Relaxed structures: ZrS3 on MgAl2S4

In the stack, the two sheets are strained by up to about 3% to share a cell.

The stack (Al20Mg10S76Zr12), relaxed in r2SCAN+rVV10:
118
Lattice="6.3393 0 0 -0.0229 18.1098 0 0 0 32.3167" pbc="T T F"
S 6.334 -0.001 6.98
S 3.161 1.81 6.984
S 6.329 3.623 6.981
S 3.157 5.431 6.981
S 6.324 7.244 6.985
S 3.152 9.054 6.981
S 6.319 10.865 6.985
S 3.148 12.678 6.981
S 6.315 14.485 6.981
S 3.143 16.298 6.985
Al 4.228 0 7.959
Al 1.053 1.811 7.954
Al 4.223 3.622 7.952
Al 1.051 5.433 7.952
Al 4.216 7.244 7.954
Al 1.047 9.055 7.959
Al 4.211 10.866 7.955
Al 1.041 12.677 7.953
Al 4.209 14.488 7.953
Al 1.035 16.299 7.954
S 4.233 0.001 10.109
S 1.062 1.809 10.104
S 4.235 3.629 10.103
S 1.063 5.428 10.103
S 4.225 7.249 10.105
S 1.052 9.058 10.11
S 4.22 10.863 10.105
S 1.053 12.684 10.104
S 4.221 14.482 10.104
S 1.044 16.303 10.105
Mg 0 0 11.498
Mg 3.166 1.825 11.494
Mg -0.004 3.621 11.494
Mg 3.163 5.434 11.494
Mg 6.329 7.23 11.495
Mg 3.159 9.052 11.501
Mg 6.324 10.88 11.496
Mg 3.155 12.676 11.495
Mg -0.017 14.489 11.495
Mg 3.148 16.285 11.495
S 5.27 1.81 12.882
S 2.096 3.628 12.878
S 5.264 5.426 12.883
S 2.093 7.242 12.887
S 5.267 9.055 12.888
S 2.09 10.865 12.893
S 5.255 12.682 12.892
S 2.084 14.48 12.892
S 5.252 16.296 12.887
S 2.085 18.107 12.88
Al 5.284 1.813 15.031
Al 2.104 3.62 15.026
Al 5.273 5.43 15.032
Al 2.1 7.242 15.037
Al 5.268 9.055 15.039
Al 2.098 10.866 15.045
Al 5.267 12.676 15.044
Al 2.097 14.492 15.043
Al 5.262 16.3 15.038
Al 2.095 18.107 15.029
S 0.013 0.005 15.997
S 3.173 1.817 15.99
S 0.002 3.622 15.999
S 3.164 5.426 15.994
S 6.329 7.237 16.007
S 3.159 9.049 16.014
S -0.012 10.866 16.02
S 3.161 12.681 16.022
S -0.01 14.492 16.014
S 3.159 16.305 16.015
S 1.644 2.604 19.405
S 5.423 4.445 19.417
S 1.206 7.462 19.419
S 5.856 8.645 19.417
S 3.316 10.487 19.42
S 1.625 11.668 19.42
S 5.414 13.482 19.423
S 3.736 14.681 19.417
S 1.181 16.521 19.398
S 3.328 1.413 19.454
S 3.744 5.644 19.459
S 5.827 17.697 19.456
Zr 1.421 0.502 20.985
Zr 3.532 3.524 20.988
Zr 5.65 6.543 20.987
Zr 1.414 9.562 20.977
Zr 3.519 12.578 20.983
Zr 5.634 15.588 20.982
S 5.651 2.014 21.878
S 1.42 5.031 21.878
S 3.53 8.051 21.877
S 5.639 11.068 21.877
S 1.409 14.087 21.876
S 3.517 17.103 21.878
S 2.48 2.013 22.84
S 4.594 5.029 22.841
S 0.363 8.051 22.838
S 2.47 11.066 22.837
S 4.579 14.085 22.838
S 0.352 17.1 22.839
Zr 4.6 0.502 23.733
Zr 0.37 3.521 23.735
Zr 2.48 6.539 23.733
Zr 4.589 9.558 23.733
Zr 0.358 12.575 23.733
Zr 2.468 15.594 23.734
S 0.164 1.418 25.29
S 4.811 2.599 25.297
S 2.274 4.437 25.29
S 0.582 5.619 25.296
S 4.383 7.455 25.29
S 2.691 8.636 25.297
S 0.153 10.473 25.29
S 4.8 11.655 25.296
S 2.262 13.491 25.29
S 0.57 14.672 25.297
S 4.372 16.51 25.29
S 2.68 17.691 25.296
